Relaxed crystal structures

InTaSe2 (P-6m2), relaxed in r2SCAN+rVV10:
{"group": "P-6m2", "cell": {"a": 3.414, "c": 8.891}, "sites": [["In", "1e", "2/3", "1/3", 0], ["Ta", "1d", "1/3", "2/3", 0.5], ["Se", "2g", 0, 0, 0.3112]]}

In2TaSe2 (R3m), relaxed in r2SCAN+rVV10:
{"group": "R3m", "cell": {"a": 3.394, "c": 35.982}, "sites": [["Ta", "3a", 0, 0, 0.3333], ["Se", "3a", 0, 0, 0.0464], ["Se", "3a", 0, 0, 0.9535], ["In", "3a", 0, 0, 0.1264], ["In", "3a", 0, 0, 0.8737]]}

In2TaSe2 (R3m), relaxed in rev-vdW-DF2:
{"group": "R3m", "cell": {"a": 3.41, "c": 36.506}, "sites": [["Ta", "3a", 0, 0, 0.3333], ["Se", "3a", 0, 0, 0.0461], ["Se", "3a", 0, 0, 0.9538], ["In", "3a", 0, 0, 0.1266], ["In", "3a", 0, 0, 0.8737]]}

InVSe2 (P-6m2), relaxed in r2SCAN+rVV10:
{"group": "P-6m2", "cell": {"a": 3.351, "c": 9.025}, "sites": [["In", "1a", 0, 0, 0], ["V", "1d", "1/3", "2/3", 0.5], ["Se", "2g", 0, 0, 0.3282]]}

InTaSe2 (P63/mmc), relaxed in r2SCAN+rVV10:
{"group": "P6_3/mmc", "cell": {"a": 3.412, "c": 18.595}, "sites": [["In", "2a", 0, 0, 0], ["Ta", "2c", "1/3", "2/3", 0.25], ["Se", "4e", 0, 0, 0.1605]]}

InZrSe2 (R-3m), relaxed in r2SCAN+rVV10:
{"group": "R-3m", "cell": {"a": 3.691, "c": 26.045}, "sites": [["In", "3a", 0, 0, 0], ["Zr", "3b", 0, 0, 0.5], ["Se", "6c", 0, 0, 0.23]]}

In3TaSe2 (P-6m2), relaxed in r2SCAN+rVV10:
{"group": "P-6m2", "cell": {"a": 3.404, "c": 14.392}, "sites": [["In", "1e", "2/3", "1/3", 0], ["In", "2g", 0, 0, 0.1858], ["Ta", "1d", "1/3", "2/3", 0.5], ["Se", "2g", 0, 0, 0.3844]]}
